Relaxed structures from a DFT study of Zr(N(CH3)2)4 adsorbed on Si-terminated ZrSi2(021) (axes c < a < b)

They can include metastable forms and reference structures, such as a clean host or a free molecule. Learned potentials proposed many of the starting structures, and made any amorphous part.

A slab (C8H24N4Si60Zr31), relaxed in rev-vdW-DF2 with the first 50 atoms held:
127
Lattice="12.395 0 0 -1.3933 12.3164 0 0 0 27.5" pbc="T T F"
Si 7.082 2.377 6
Si 4.324 4.841 6
Si 1.566 7.304 6
Si 11.204 9.767 6
Si 8.446 12.23 6
Si 2.045 2.289 6.352
Si 11.682 4.753 6.352
Si 8.925 7.216 6.352
Si 6.167 9.679 6.352
Si 3.409 12.143 6.352
Zr 0.223 0.25 7.045
Zr 9.861 2.713 7.045
Zr 7.103 5.177 7.045
Zr 4.345 7.64 7.045
Zr 1.588 10.103 7.045
Zr 7.454 0.019 7.301
Zr 4.696 2.482 7.301
Zr 1.939 4.946 7.301
Zr -0.819 7.409 7.301
Zr 8.818 9.872 7.301
Si 2.875 0.443 7.993
Si 0.117 2.906 7.993
Si 9.754 5.369 7.993
Si 6.997 7.833 7.993
Si 4.239 10.296 7.993
Si 10.233 0.355 8.345
Si 7.476 2.818 8.345
Si 4.718 5.282 8.345
Si 1.96 7.745 8.345
Si -0.797 10.208 8.345
Si 5.992 1.158 9.291
Si 3.235 3.621 9.291
Si 0.477 6.085 9.291
Si 10.114 8.548 9.291
Si 7.357 11.011 9.291
Si 0.956 1.07 9.642
Si 10.593 3.533 9.642
Si 7.835 5.997 9.642
Si 5.078 8.46 9.642
Si 2.32 10.923 9.642
Zr 8.771 1.494 10.335
Zr 6.014 3.957 10.335
Zr 3.256 6.421 10.335
Zr 0.499 8.884 10.335
Zr 10.136 11.347 10.335
Zr 3.607 1.263 10.591
Zr 0.849 3.726 10.591
Zr 10.487 6.189 10.591
Zr 7.729 8.653 10.591
Zr 4.971 11.116 10.591
Si 11.425 1.695 11.286
Si 8.677 4.159 11.269
Si 5.92 6.628 11.281
Si 3.159 9.102 11.274
Si 0.404 11.55 11.267
Si 6.402 1.583 11.635
Si 3.606 4.055 11.624
Si 0.874 6.541 11.65
Si 10.527 9.015 11.659
Si 7.766 11.463 11.662
Si 2.169 2.422 12.608
Si 11.797 4.892 12.593
Si 9.067 7.366 12.588
Si 6.287 9.822 12.591
Si 3.534 12.271 12.578
Si 9.458 2.27 13.041
Si 6.735 4.742 13.012
Si 1.195 9.681 13.007
Si 10.831 12.139 13.024
Si 3.94 7.227 13.108
Zr 7.63 0.208 13.626
Zr 4.868 2.641 13.563
Zr 2.076 5.14 13.61
Zr -0.641 7.607 13.635
Zr 9 10.072 13.651
Zr 6.675 7.453 13.829
Zr 2.548 0.038 13.855
Zr -0.229 2.51 13.885
Zr 9.396 4.97 13.862
Zr 3.877 9.947 13.899
Si 4.77 5.264 14.43
Si 10.378 0.52 14.542
Si 7.523 2.991 14.536
Si 2.059 7.966 14.54
Si -0.64 10.392 14.533
Si 2.404 2.624 14.942
Si -0.416 5.088 14.93
Si 9.255 7.545 14.917
Si 6.471 10.017 14.922
Si 5.088 0.226 15.059
H 7.124 5.716 16.157
H 6.113 7.243 16.207
N 5.022 5.393 16.287
C 6.228 6.19 16.581
H 2.935 5.554 16.691
H 3.808 7.104 16.714
N 5.26 0.621 16.927
Zr 5.341 3.006 16.879
H 7.365 0.3 16.965
H 8.517 2.078 16.99
C 3.88 6.033 16.981
H 3.15 0.524 17.217
H 2.103 3.734 17.313
H 2.611 11.288 17.447
C 6.465 0.005 17.522
H 5.005 11.218 17.485
C 4.067 0.063 17.611
H 9.122 3.613 17.627
H 6.378 6.308 17.667
C 8.424 2.777 17.83
N 7.059 3.264 17.981
H 4.007 5.936 18.072
N 3.864 3.117 18.33
C 2.439 3.414 18.308
H 6.577 0.322 18.573
H 1.845 2.52 18.582
H 4.127 0.255 18.693
H 8.759 2.268 18.756
H 2.187 4.213 19.034
H 7.729 5.002 18.991
C 7.003 4.176 19.12
H 6.003 4.62 19.24
H 5.266 2.342 19.736
C 4.232 2.713 19.685
H 3.568 1.904 20.046
H 7.261 3.658 20.064
H 4.13 3.555 20.401

A slab (C8H24N4Si60Zr31), relaxed in rev-vdW-DF2 with the first 50 atoms held:
127
Lattice="12.395 0 0 -1.3933 12.3164 0 0 0 27.5" pbc="T T F"
Si 7.082 2.377 6
Si 4.324 4.841 6
Si 1.566 7.304 6
Si 11.204 9.767 6
Si 8.446 12.23 6
Si 2.045 2.289 6.352
Si 11.682 4.753 6.352
Si 8.925 7.216 6.352
Si 6.167 9.679 6.352
Si 3.409 12.143 6.352
Zr 0.223 0.25 7.045
Zr 9.861 2.713 7.045
Zr 7.103 5.177 7.045
Zr 4.345 7.64 7.045
Zr 1.588 10.103 7.045
Zr 7.454 0.019 7.301
Zr 4.696 2.482 7.301
Zr 1.939 4.946 7.301
Zr -0.819 7.409 7.301
Zr 8.818 9.872 7.301
Si 2.875 0.443 7.993
Si 0.117 2.906 7.993
Si 9.754 5.369 7.993
Si 6.997 7.833 7.993
Si 4.239 10.296 7.993
Si 10.233 0.355 8.345
Si 7.476 2.818 8.345
Si 4.718 5.282 8.345
Si 1.96 7.745 8.345
Si -0.797 10.208 8.345
Si 5.992 1.158 9.291
Si 3.235 3.621 9.291
Si 0.477 6.085 9.291
Si 10.114 8.548 9.291
Si 7.357 11.011 9.291
Si 0.956 1.07 9.642
Si 10.593 3.533 9.642
Si 7.835 5.997 9.642
Si 5.078 8.46 9.642
Si 2.32 10.923 9.642
Zr 8.771 1.494 10.335
Zr 6.014 3.957 10.335
Zr 3.256 6.421 10.335
Zr 0.499 8.884 10.335
Zr 10.136 11.347 10.335
Zr 3.607 1.263 10.591
Zr 0.849 3.726 10.591
Zr 10.487 6.189 10.591
Zr 7.729 8.653 10.591
Zr 4.971 11.116 10.591
Si 11.425 1.702 11.265
Si 8.671 4.155 11.273
Si 5.922 6.618 11.264
Si 3.168 9.083 11.26
Si 0.394 11.562 11.257
Si 0.867 6.522 11.636
Si 10.504 8.987 11.638
Si 6.406 1.62 11.673
Si 3.66 4.085 11.66
Si 7.769 11.486 11.665
Si 2.172 2.468 12.564
Si 11.805 4.892 12.588
Si 9.05 7.353 12.587
Si 6.33 9.826 12.566
Si 3.536 12.287 12.559
Si 9.453 2.279 13.009
Si 6.727 4.722 12.998
Si 3.996 7.19 13.067
Si 1.264 9.728 13.099
Si 10.815 12.166 13.069
Zr 2.117 5.138 13.617
Zr -0.645 7.607 13.62
Zr 8.988 10.071 13.626
Zr 7.617 0.217 13.663
Zr 4.874 2.674 13.656
Zr 2.527 0.121 13.762
Zr -0.242 2.524 13.835
Zr 6.658 7.431 13.835
Zr 3.963 9.921 13.769
Zr 9.403 4.972 13.865
Si 10.331 0.544 14.526
Si 7.612 2.974 14.546
Si 4.907 5.392 14.511
Si 2.059 7.877 14.511
Si -0.656 10.334 14.535
Si 2.343 2.657 14.888
Si -0.407 5.095 14.919
Si 9.229 7.552 14.917
Si 6.49 10.009 14.895
Si 4.933 0.008 15.063
H 1.211 0.377 16.253
N 2.262 8.127 16.386
H 4.372 8.521 16.422
N -0.475 10.583 16.409
H 3.941 6.801 16.48
Zr 1.874 10.426 16.481
H 10.549 12.215 16.625
H 0.31 7.401 16.838
C 3.641 7.805 16.835
H 11.124 8.644 16.771
C -0.786 11.97 16.829
N 3.466 12.213 16.929
H 5.322 11.19 17.132
H 3.145 1.129 17.18
H 1.617 6.252 17.171
C 1.335 7.319 17.216
C 11.086 9.651 17.205
H 10.03 9.977 17.175
H 6.812 0.643 17.32
C 4.803 12.067 17.543
C 4.137 0.972 17.63
H 4.685 1.93 17.553
H 3.691 7.809 17.932
H -0.588 12.117 17.9
H -0.974 9.606 18.249
H 1.374 7.67 18.259
H 3.85 9.817 18.476
N 1.787 10.343 18.588
H 4.721 11.967 18.635
H 4.013 0.71 18.694
C 3.048 9.968 19.212
H -0.105 11.022 19.292
C 0.865 10.676 19.658
H 2.951 9.03 19.799
H 3.399 10.749 19.918
H 0.679 9.802 20.317
H 1.278 11.477 20.307

A slab (C8H24N4Si60Zr31), relaxed in rev-vdW-DF2 with the first 50 atoms held:
127
Lattice="12.395 0 0 -1.3933 12.3164 0 0 0 27.5" pbc="T T F"
Si 7.082 2.377 6
Si 4.324 4.841 6
Si 1.566 7.304 6
Si 11.204 9.767 6
Si 8.446 12.23 6
Si 2.045 2.289 6.352
Si 11.682 4.753 6.352
Si 8.925 7.216 6.352
Si 6.167 9.679 6.352
Si 3.409 12.143 6.352
Zr 0.223 0.25 7.045
Zr 9.861 2.713 7.045
Zr 7.103 5.177 7.045
Zr 4.345 7.64 7.045
Zr 1.588 10.103 7.045
Zr 7.454 0.019 7.301
Zr 4.696 2.482 7.301
Zr 1.939 4.946 7.301
Zr -0.819 7.409 7.301
Zr 8.818 9.872 7.301
Si 2.875 0.443 7.993
Si 0.117 2.906 7.993
Si 9.754 5.369 7.993
Si 6.997 7.833 7.993
Si 4.239 10.296 7.993
Si 10.233 0.355 8.345
Si 7.476 2.818 8.345
Si 4.718 5.282 8.345
Si 1.96 7.745 8.345
Si -0.797 10.208 8.345
Si 5.992 1.158 9.291
Si 3.235 3.621 9.291
Si 0.477 6.085 9.291
Si 10.114 8.548 9.291
Si 7.357 11.011 9.291
Si 0.956 1.07 9.642
Si 10.593 3.533 9.642
Si 7.835 5.997 9.642
Si 5.078 8.46 9.642
Si 2.32 10.923 9.642
Zr 8.771 1.494 10.335
Zr 6.014 3.957 10.335
Zr 3.256 6.421 10.335
Zr 0.499 8.884 10.335
Zr 10.136 11.347 10.335
Zr 3.607 1.263 10.591
Zr 0.849 3.726 10.591
Zr 10.487 6.189 10.591
Zr 7.729 8.653 10.591
Zr 4.971 11.116 10.591
Si 11.434 1.702 11.283
Si 8.672 4.165 11.267
Si 5.915 6.618 11.285
Si 3.159 9.091 11.27
Si 0.416 11.553 11.274
Si 6.372 1.613 11.635
Si 10.524 8.992 11.65
Si 7.746 11.428 11.624
Si 3.635 4.08 11.659
Si 0.893 6.546 11.659
Si 2.168 2.425 12.585
Si 11.813 4.908 12.587
Si 9.052 7.343 12.591
Si 6.282 9.81 12.599
Si 3.523 12.283 12.581
Si 9.456 2.3 13.024
Si 6.706 4.724 13.048
Si 3.965 7.205 13.025
Si 1.22 9.666 13.008
Si 10.863 12.112 13.105
Zr 7.592 0.199 13.559
Zr 4.857 2.684 13.611
Zr -0.64 7.609 13.638
Zr 8.998 10.028 13.607
Zr 2.116 5.151 13.652
Zr -0.228 2.54 13.833
Zr 2.569 0.048 13.901
Zr 9.397 4.967 13.855
Zr 6.646 7.443 13.883
Zr 3.882 9.933 13.869
Si 10.209 0.407 14.415
Si 7.613 2.876 14.547
Si 4.86 5.45 14.543
Si 2.13 7.926 14.538
Si -0.582 10.33 14.539
Si 2.342 2.632 14.911
Si -0.423 5.117 14.916
Si 9.228 7.545 14.927
Si 6.475 10.068 14.929
Si 5.169 0.17 15.057
H 10.746 2.721 16.105
N 10.305 0.643 16.275
H 12.198 1.647 16.326
C 11.132 1.82 16.61
H 10.562 11.641 16.619
H 8.949 10.871 16.708
H 5.336 2.699 16.771
H 9.237 3.962 16.819
N 5.57 0.577 16.904
Zr 7.933 0.897 16.914
C 9.516 11.783 16.947
H 3.839 1.805 17.163
C 4.93 1.843 17.334
H 3.978 10.826 17.377
H 5.996 10.102 17.475
H 11.124 2.024 17.695
H 2.525 11.798 17.697
C 3.629 11.801 17.742
C 8.723 3.926 17.785
H 7.938 4.708 17.767
N 8.143 2.611 18.024
H 9.508 11.933 18.037
H 5.101 2.012 18.408
H 7.465 9.785 18.423
C 6.535 10.388 18.389
N 6.828 11.814 18.422
H 9.447 4.188 18.583
H 3.948 11.928 18.79
C 7.471 2.622 19.324
H 5.915 10.089 19.258
H 6.688 3.404 19.35
H 6.995 1.656 19.547
H 9.291 0.831 19.684
C 7.508 12.122 19.675
H 8.36 11.434 19.837
H 8.185 2.844 20.141
H 6.83 11.996 20.544

A slab (C8H24N4Si60Zr31), relaxed in rev-vdW-DF2 with the first 50 atoms held:
127
Lattice="12.395 0 0 -1.3933 12.3164 0 0 0 27.5" pbc="T T F"
Si 7.082 2.377 6
Si 4.324 4.841 6
Si 1.566 7.304 6
Si 11.204 9.767 6
Si 8.446 12.23 6
Si 2.045 2.289 6.352
Si 11.682 4.753 6.352
Si 8.925 7.216 6.352
Si 6.167 9.679 6.352
Si 3.409 12.143 6.352
Zr 0.223 0.25 7.045
Zr 9.861 2.713 7.045
Zr 7.103 5.177 7.045
Zr 4.345 7.64 7.045
Zr 1.588 10.103 7.045
Zr 7.454 0.019 7.301
Zr 4.696 2.482 7.301
Zr 1.939 4.946 7.301
Zr -0.819 7.409 7.301
Zr 8.818 9.872 7.301
Si 2.875 0.443 7.993
Si 0.117 2.906 7.993
Si 9.754 5.369 7.993
Si 6.997 7.833 7.993
Si 4.239 10.296 7.993
Si 10.233 0.355 8.345
Si 7.476 2.818 8.345
Si 4.718 5.282 8.345
Si 1.96 7.745 8.345
Si -0.797 10.208 8.345
Si 5.992 1.158 9.291
Si 3.235 3.621 9.291
Si 0.477 6.085 9.291
Si 10.114 8.548 9.291
Si 7.357 11.011 9.291
Si 0.956 1.07 9.642
Si 10.593 3.533 9.642
Si 7.835 5.997 9.642
Si 5.078 8.46 9.642
Si 2.32 10.923 9.642
Zr 8.771 1.494 10.335
Zr 6.014 3.957 10.335
Zr 3.256 6.421 10.335
Zr 0.499 8.884 10.335
Zr 10.136 11.347 10.335
Zr 3.607 1.263 10.591
Zr 0.849 3.726 10.591
Zr 10.487 6.189 10.591
Zr 7.729 8.653 10.591
Zr 4.971 11.116 10.591
Si 11.432 1.692 11.267
Si 8.683 4.164 11.257
Si 5.931 6.64 11.301
Si 3.162 9.096 11.257
Si 0.396 11.549 11.267
Si 6.399 1.612 11.645
Si 0.883 6.54 11.645
Si 3.635 4.069 11.653
Si 10.496 8.988 11.665
Si 7.752 11.44 11.665
Si 2.176 2.436 12.597
Si 11.818 4.898 12.595
Si 9.012 7.343 12.609
Si 6.284 9.78 12.609
Si 3.538 12.294 12.595
Si 9.485 2.276 12.998
Si 6.797 4.724 13.032
Si 3.93 7.285 13.032
Si 1.195 9.681 12.998
Si 10.833 12.127 12.992
Zr 7.631 0.232 13.614
Zr 4.882 2.669 13.628
Zr 2.103 5.151 13.628
Zr -0.627 7.609 13.614
Zr 8.981 10.054 13.673
Zr 2.519 0.05 13.855
Zr -0.234 2.509 13.855
Zr 9.434 4.987 13.868
Zr 3.895 9.935 13.868
Zr 6.662 7.459 14.072
Si 4.792 5.365 14.218
Si 10.384 0.509 14.489
Si 7.678 2.948 14.531
Si 2.066 7.961 14.531
Si -0.661 10.375 14.489
Si 5.096 0.189 14.935
Si 2.341 2.62 14.933
Si -0.386 5.085 14.935
Si 9.373 7.555 15.091
Si 6.454 10.164 15.091
H 7.457 5.203 16.446
H 4.333 7.997 16.449
N 6.13 6.863 16.534
H 5.771 4.775 16.745
H 4.095 6.274 16.745
H 8.575 0.233 17.047
C 6.551 5.521 16.981
C 4.75 7.131 16.982
N 9.667 7.794 17.022
H -0.73 8.538 17.043
H 10.412 9.79 17.012
N 6.66 10.481 17.023
H 8.562 11.441 17.015
Zr 7.497 8.392 17.055
H 9.29 5.726 17.372
C 10.662 8.802 17.427
H 4.646 9.88 17.371
C 7.553 11.581 17.429
H 10.993 6.204 17.514
H 4.935 11.625 17.516
C 9.957 6.525 17.72
C 5.368 10.63 17.721
H 6.74 5.482 18.069
H 4.692 7.313 18.07
H 10.716 8.864 18.527
H 7.61 11.639 18.529
H 9.826 6.652 18.809
H 5.507 10.512 18.809
N 7.247 8.111 19.11
H 8.668 9.698 19.068
H 5.877 6.58 19.608
C 8.108 9.069 19.785
C 6.537 7.313 20.085
H 8.866 8.571 20.426
H 7.533 9.764 20.431
H 7.238 6.757 20.742
H 5.912 7.947 20.749
